Relaxed structures: Fm-3m ScSb(100) on Ia-3d Y3Al5O12(100)

8 cells of ScSb(100) on 1 of Y3Al5O12(100), with [010] along [001]; the film is strained by +2.0% and +2.0% in the plane and −0.5% along its normal. The learned potential PET-MAD placed the film on the substrate, for up to three pairs of terminations. DFT then relaxed up to 6 Å on each side of the interface, with the rest of the substrate held and the rest of the film rigid, and the same atoms of each slab alone.

The interface (70 Al, 168 O, 32 Sb, 32 Sc and 42 Y atoms), relaxed in r2SCAN+rVV10:
344
Lattice="11.9803 0 0 0 11.9803 0 0 0 46.08" pbc="T T F"
O 3.439 8.163 6.928
Y 3.051 6.218 7.21
O 6.467 0.231 7.469
O 0.71 5.678 7.516
O 5.258 6.114 7.575
Al 8.243 7.058 7.584
O 7.055 8.278 7.849
O 9.736 7.795 8.024
O 8.181 5.45 8.127
O 1.259 9.338 8.11
O 10.672 3.393 8.174
O 4.756 2.677 8.27
O 2.216 1.452 8.423
Al 3.095 9.035 8.408
Al 6.03 1.472 8.538
O 3.797 10.694 8.521
Al 11.917 4.566 8.65
Y 6.052 10.543 8.606
Al 5.759 7.373 8.685
Y 0.175 7.465 8.671
Y 5.931 4.468 8.789
Y 0.064 1.6 8.86
Al 9.174 2.773 8.931
Al 3.051 2.941 8.934
O 7.38 2.679 8.955
O 3.469 4.728 9.049
O 9.759 1.133 9.096
O 2.385 7.197 9.147
Al 9.351 9.175 9.099
O 8.444 10.629 9.134
O 1.111 3.478 9.417
O 4.723 8.543 9.422
Al 0.687 10.15 9.493
O 11.034 9.409 9.623
O 11.26 5.708 9.887
Y 3.119 0.079 9.997
O 5.476 0.472 9.951
O 6.52 6.376 9.992
O 0.582 11.776 9.966
Al 9.02 11.941 10.146
Al 2.938 5.939 10.226
Y 8.964 5.95 10.243
O 9.313 3.623 10.548
O 8.681 8.306 10.549
O 2.216 9.74 10.51
O 3.353 2.392 10.626
O 5.647 4.16 11.123
O 6.375 10.197 11.118
O 11.594 1.82 11.172
O 0.379 7.727 11.206
O 7.821 0.639 11.327
O 1.749 5.366 11.403
O 4.16 6.527 11.371
O 10.181 11.38 11.397
Y 4.468 9.026 11.634
Al 5.993 0 11.682
Al 5.955 6.003 11.727
Al 11.968 5.985 11.734
Al 7.481 8.982 11.733
Al 0 0.039 11.774
Y 1.491 2.988 11.777
Al 4.508 2.977 11.786
Y 7.472 2.958 11.795
Al 10.475 3.022 11.768
Y 10.499 8.947 11.875
Al 1.444 8.953 11.862
O 1.763 0.623 12.146
O 7.78 5.383 12.102
O 10.187 6.591 12.123
O 4.196 11.361 12.067
O 6.319 7.794 12.346
O 5.641 1.784 12.406
O 11.581 4.232 12.367
O 0.322 10.181 12.425
O 9.354 2.389 12.96
O 3.363 3.601 12.96
O 2.627 8.379 12.96
O 8.617 9.591 12.96
Al 2.995 0 13.245
Y 8.985 0 13.245
Y 2.995 5.99 13.245
Al 8.985 5.99 13.245
O 11.374 0.368 13.529
O 5.384 5.622 13.529
O 0.606 6.359 13.529
O 6.596 11.612 13.529
O 1.213 2.627 14.136
O 7.203 3.363 14.136
O 10.768 8.617 14.136
O 4.777 9.354 14.136
O 3.601 1.213 14.374
O 9.591 4.777 14.374
O 8.379 7.203 14.374
O 2.389 10.768 14.374
Al 0 1.498 14.742
Y 5.99 1.498 14.742
Al 2.995 2.995 14.742
Al 8.985 2.995 14.742
Y 0 4.493 14.742
Al 5.99 4.493 14.742
Al 0 7.488 14.742
Y 5.99 7.488 14.742
Al 2.995 8.985 14.742
Al 8.985 8.985 14.742
Y 0 10.483 14.742
Al 5.99 10.483 14.742
O 8.379 1.213 15.111
O 2.389 4.777 15.111
O 3.601 7.203 15.111
O 9.591 10.768 15.111
O 10.768 2.627 15.348
O 4.777 3.363 15.348
O 1.213 8.617 15.348
O 7.203 9.354 15.348
O 0.606 0.368 15.955
O 6.596 5.622 15.955
O 11.374 6.359 15.955
O 5.384 11.612 15.955
Y 2.995 0 16.24
Al 8.985 0 16.24
Al 2.995 5.99 16.24
Y 8.985 5.99 16.24
O 2.627 2.389 16.524
O 8.617 3.601 16.524
O 9.354 8.379 16.524
O 3.363 9.591 16.524
O 6.359 1.782 17.131
O 0.368 4.208 17.131
O 5.622 7.772 17.131
O 11.612 10.198 17.131
O 10.198 0.606 17.369
O 4.208 5.384 17.369
O 1.782 6.596 17.369
O 7.772 11.374 17.369
Al 0 0 17.737
Al 5.99 0 17.737
Al 1.498 2.995 17.737
Y 4.493 2.995 17.737
Al 7.488 2.995 17.737
Y 10.483 2.995 17.737
Al 0 5.99 17.737
Al 5.99 5.99 17.737
Y 1.498 8.985 17.737
Al 4.493 8.985 17.737
Y 7.488 8.985 17.737
Al 10.483 8.985 17.737
O 4.208 0.606 18.106
O 10.198 5.384 18.106
O 7.772 6.596 18.106
O 1.782 11.374 18.106
O 0.368 1.782 18.343
O 6.359 4.208 18.343
O 11.612 7.772 18.343
O 5.622 10.198 18.343
O 8.617 2.389 18.95
O 2.627 3.601 18.95
O 3.363 8.379 18.95
O 9.354 9.591 18.95
Al 2.995 0 19.235
Y 8.985 0 19.235
Y 2.995 5.99 19.235
Al 8.985 5.99 19.235
O 6.596 0.368 19.52
O 0.606 5.622 19.52
O 5.384 6.359 19.52
O 11.374 11.612 19.52
O 4.777 2.627 20.126
O 10.768 3.363 20.126
O 7.203 8.617 20.126
O 1.213 9.354 20.126
O 2.389 1.213 20.364
O 8.379 4.777 20.364
O 9.591 7.203 20.364
O 3.601 10.768 20.364
Y 0 1.498 20.732
Al 5.99 1.498 20.732
Al 2.995 2.995 20.732
Al 8.985 2.995 20.732
Al 0 4.493 20.732
Y 5.99 4.493 20.732
Y 0 7.488 20.732
Al 5.99 7.488 20.732
Al 2.995 8.985 20.732
Al 8.985 8.985 20.732
Al 0 10.483 20.732
Y 5.99 10.483 20.732
O 9.591 1.213 21.101
O 3.601 4.777 21.101
O 2.389 7.203 21.101
O 8.379 10.768 21.101
O 7.203 2.627 21.338
O 1.213 3.363 21.338
O 4.777 8.617 21.338
O 10.768 9.354 21.338
O 5.384 0.368 21.945
O 11.374 5.622 21.945
O 6.596 6.359 21.945
O 0.606 11.612 21.945
Y 2.995 0 22.23
Al 8.985 0 22.23
Al 2.995 5.99 22.23
Y 8.985 5.99 22.23
O 3.363 2.389 22.515
O 9.354 3.601 22.515
O 8.617 8.379 22.515
O 2.627 9.591 22.515
O 11.623 1.762 23.132
O 5.618 4.236 23.118
O 0.382 7.771 23.121
O 6.361 10.218 23.132
O 7.768 0.607 23.343
O 1.78 5.389 23.378
O 4.194 6.586 23.379
O 10.228 11.414 23.377
Al 5.965 0.027 23.741
Y 1.503 2.974 23.705
Al 4.505 3.008 23.686
Y 7.459 2.994 23.676
Al 10.494 2.982 23.685
Al 0 5.988 23.721
Al 1.521 8.966 23.742
Y 4.517 9.011 23.727
Al 7.491 8.994 23.736
Y 10.49 8.979 23.714
Al 5.957 6.034 23.754
Al 0.044 11.97 23.752
O 1.787 0.608 24.118
O 7.731 5.356 24.069
O 10.186 6.568 24.072
O 4.179 11.429 24.121
O 5.637 1.829 24.324
O 11.612 4.179 24.333
O 6.338 7.802 24.335
O 0.374 10.178 24.35
O 9.327 2.351 24.839
O 3.362 3.652 24.829
O 2.699 8.34 24.943
O 8.677 9.637 24.87
Y 8.996 -0.001 25.211
Al 8.943 5.966 25.164
Y 2.922 5.963 25.322
Al 2.989 0.054 25.352
O 0.546 6.352 25.489
O 6.579 11.721 25.504
O 11.416 0.319 25.682
O 5.331 5.754 25.657
O 10.773 8.586 26.149
O 4.747 9.579 26.128
O 1.226 2.483 26.164
O 7.193 3.424 26.208
O 8.357 7.209 26.221
O 9.509 4.77 26.348
O 3.672 1.314 26.36
O 2.272 10.8 26.378
Al 9 2.955 26.504
Al 3.049 3.064 26.525
Al 2.95 9.137 26.608
Y 0.055 4.437 26.65
Al 8.961 8.989 26.684
Y 0.061 10.371 26.718
Al 6.113 10.533 26.696
Y 5.899 1.597 26.785
Al 5.96 4.567 26.834
Al 0.024 7.437 26.773
Al 11.905 1.545 26.862
O 2.238 4.666 26.907
Y 5.917 7.597 26.924
O 7.211 9.277 27.038
O 8.353 1.316 27.084
O 1.262 8.585 27.119
O 9.416 10.788 27.091
O 10.645 2.689 27.211
O 4.702 3.436 27.256
O 3.758 7.995 27.793
Y 9.074 6.198 28.026
O 11.53 6.205 28.009
O 6.686 5.641 28.072
O 6.542 11.608 28.124
Al 8.391 11.845 28.087
O 9.355 8.303 28.397
Sc 3.487 8.286 29.734
Sb 0.534 2.566 29.871
Sc 0.287 5.859 29.968
Sc 6.31 5.504 30.14
Sb 3.371 11.497 30.083
Sb 6.514 2.507 30.188
Sb 3.334 5.416 30.203
Sb 0.464 8.766 30.237
Sc 6.211 11.466 30.229
Sb 6.388 8.481 30.255
Sc 9.416 8.637 30.284
Sc 3.541 2.513 30.399
Sb 9.473 11.593 30.398
Sc 9.489 2.537 30.492
Sc 0.515 11.638 30.463
Sb 9.384 5.416 30.695
Sb 0.416 5.532 33.115
Sc 3.407 5.562 33.148
Sc 3.431 11.456 33.144
Sb 3.421 2.51 33.239
Sc 6.411 2.523 33.173
Sc 0.459 2.568 33.187
Sb 6.393 5.5 33.22
Sc 0.428 8.525 33.185
Sb 3.387 8.509 33.168
Sc 6.348 8.478 33.17
Sb 6.389 11.497 33.218
Sb 9.436 2.511 33.298
Sb 9.387 8.531 33.276
Sc 9.347 11.493 33.278
Sb 0.413 11.559 33.277
Sc 9.398 5.561 33.394
Sb 0.414 2.52 36.109
Sb 6.404 2.52 36.109
Sb 3.409 5.516 36.109
Sb 9.399 5.516 36.109
Sb 0.414 8.511 36.109
Sb 6.404 8.511 36.109
Sb 3.409 11.506 36.109
Sb 9.399 11.506 36.109
Sc 3.411 2.52 36.191
Sc 9.402 2.52 36.191
Sc 0.416 5.515 36.191
Sc 6.407 5.515 36.191
Sc 3.411 8.51 36.191
Sc 9.402 8.51 36.191
Sc 0.416 11.505 36.191
Sc 6.407 11.505 36.191
Sc 0.415 2.524 38.921
Sc 6.405 2.524 38.921
Sc 3.41 5.519 38.921
Sc 9.4 5.519 38.921
Sc 0.415 8.514 38.921
Sc 6.405 8.514 38.921
Sc 3.41 11.509 38.921
Sc 9.4 11.509 38.921
Sb 3.412 2.523 39.192
Sb 9.402 2.523 39.192
Sb 0.417 5.518 39.192
Sb 6.407 5.518 39.192
Sb 3.412 8.513 39.192
Sb 9.402 8.513 39.192
Sb 0.417 11.508 39.192
Sb 6.407 11.508 39.192

The strained slab of Fm-3m ScSb(100) alone (32 Sb and 32 Sc atoms), relaxed in r2SCAN+rVV10:
64
Lattice="11.9803 0 0 0 11.9803 0 0 0 22.4" pbc="T T F"
Sb 0.419 2.52 6.716
Sb 6.409 2.52 6.716
Sb 3.414 5.515 6.716
Sb 9.404 5.515 6.716
Sb 0.419 8.51 6.716
Sb 6.409 8.51 6.716
Sb 3.414 11.505 6.716
Sb 9.404 11.505 6.716
Sc 3.413 2.52 6.969
Sc 9.403 2.52 6.969
Sc 0.418 5.515 6.969
Sc 6.408 5.515 6.969
Sc 3.413 8.51 6.969
Sc 9.403 8.51 6.969
Sc 0.418 11.505 6.969
Sc 6.408 11.505 6.969
Sc 0.418 2.517 9.688
Sc 6.408 2.517 9.688
Sc 3.413 5.512 9.688
Sc 9.403 5.512 9.688
Sc 0.418 8.507 9.688
Sc 6.408 8.507 9.688
Sc 3.413 11.502 9.688
Sc 9.403 11.502 9.688
Sb 3.413 2.517 9.796
Sb 9.403 2.517 9.796
Sb 0.418 5.512 9.796
Sb 6.408 5.512 9.796
Sb 3.413 8.507 9.796
Sb 9.403 8.507 9.796
Sb 0.418 11.502 9.796
Sb 6.408 11.502 9.796
Sb 0.416 2.512 12.623
Sb 6.406 2.512 12.623
Sb 3.411 5.508 12.623
Sb 9.402 5.508 12.623
Sb 0.416 8.502 12.623
Sb 6.406 8.502 12.623
Sb 3.411 11.498 12.623
Sb 9.402 11.498 12.623
Sc 3.414 2.512 12.705
Sc 9.404 2.512 12.705
Sc 0.418 5.507 12.705
Sc 6.409 5.507 12.705
Sc 3.414 8.502 12.705
Sc 9.404 8.502 12.705
Sc 0.418 11.497 12.705
Sc 6.409 11.497 12.705
Sc 0.417 2.516 15.435
Sc 6.407 2.516 15.435
Sc 3.412 5.511 15.435
Sc 9.402 5.511 15.435
Sc 0.417 8.507 15.435
Sc 6.407 8.507 15.435
Sc 3.412 11.502 15.435
Sc 9.402 11.502 15.435
Sb 3.414 2.515 15.705
Sb 9.404 2.515 15.705
Sb 0.419 5.51 15.705
Sb 6.409 5.51 15.705
Sb 3.414 8.505 15.705
Sb 9.404 8.505 15.705
Sb 0.419 11.5 15.705
Sb 6.409 11.5 15.705
